Relaxed crystal structures

MoTcSi (Pnma), relaxed in r2SCAN:
{"group": "Pnma", "cell": {"a": 5.931, "b": 3.98, "c": 7.262}, "sites": [["Mo", "4c", 0.0248, 0.25, 0.6841], ["Tc", "4c", 0.155, 0.25, 0.0519], ["Si", "4c", 0.2559, 0.25, 0.3731]]}

Mo3Tc2Si3 (I4/m), relaxed in r2SCAN:
{"group": "I4/m", "cell": {"a": 9.532, "c": 4.872}, "sites": [["Mo", "4d", 0, 0.5, 0.25], ["Tc", "8h", 0.075, 0.2216, 0], ["Mo", "8h", 0.4274, 0.7248, 0], ["Si", "4e", 0, 0, 0.2482], ["Si", "8h", 0.1684, 0.6728, 0]]}

Mo5Si2As (Fmmm), relaxed in r2SCAN:
{"group": "Fmmm", "cell": {"a": 13.681, "b": 13.728, "c": 4.927}, "sites": [["Mo", "8i", 0, 0, 0.2521], ["Mo", "16o", 0.0984, 0.179, 0], ["Mo", "16o", 0.3237, 0.1028, 0], ["Si", "8f", 0.25, 0.25, 0.25], ["As", "8g", 0.1674, 0, 0], ["Si", "8h", 0, 0.6663, 0]]}

Mo3Re2Si3 (I4/m), relaxed in r2SCAN:
{"group": "I4/m", "cell": {"a": 9.545, "c": 4.878}, "sites": [["Mo", "4d", 0, 0.5, 0.25], ["Re", "8h", 0.0747, 0.2226, 0], ["Mo", "8h", 0.4283, 0.7248, 0], ["Si", "4e", 0, 0, 0.2485], ["Si", "8h", 0.1693, 0.6721, 0]]}

Mo3Tc2Si3 (Ibam), relaxed in r2SCAN:
{"group": "Ibam", "cell": {"a": 9.559, "b": 9.512, "c": 4.87}, "sites": [["Mo", "4b", 0.5, 0, 0.25], ["Tc", "8j", 0.0727, 0.2231, 0], ["Mo", "8j", 0.7758, 0.0741, 0], ["Si", "4a", 0, 0, 0.25], ["Si", "8j", 0.1697, 0.6721, 0]]}

Mo3Tc2Si3 (Fmmm), relaxed in r2SCAN:
{"group": "Fmmm", "cell": {"a": 13.593, "b": 13.392, "c": 4.868}, "sites": [["Mo", "8i", 0, 0, 0.2529], ["Tc", "16o", 0.1028, 0.1761, 0], ["Mo", "16o", 0.3241, 0.0985, 0], ["Si", "8f", 0.25, 0.25, 0.25], ["Si", "8g", 0.1667, 0, 0], ["Si", "8h", 0, 0.6734, 0]]}

Mo3Tc2Si3 (P63/mcm), relaxed in r2SCAN:
{"group": "P6_3/mcm", "cell": {"a": 7.18, "c": 4.999}, "sites": [["Tc", "4d", "1/3", "2/3", 0], ["Mo", "6g", 0.2389, 0, 0.25], ["Si", "6g", 0.6004, 0, 0.25]]}
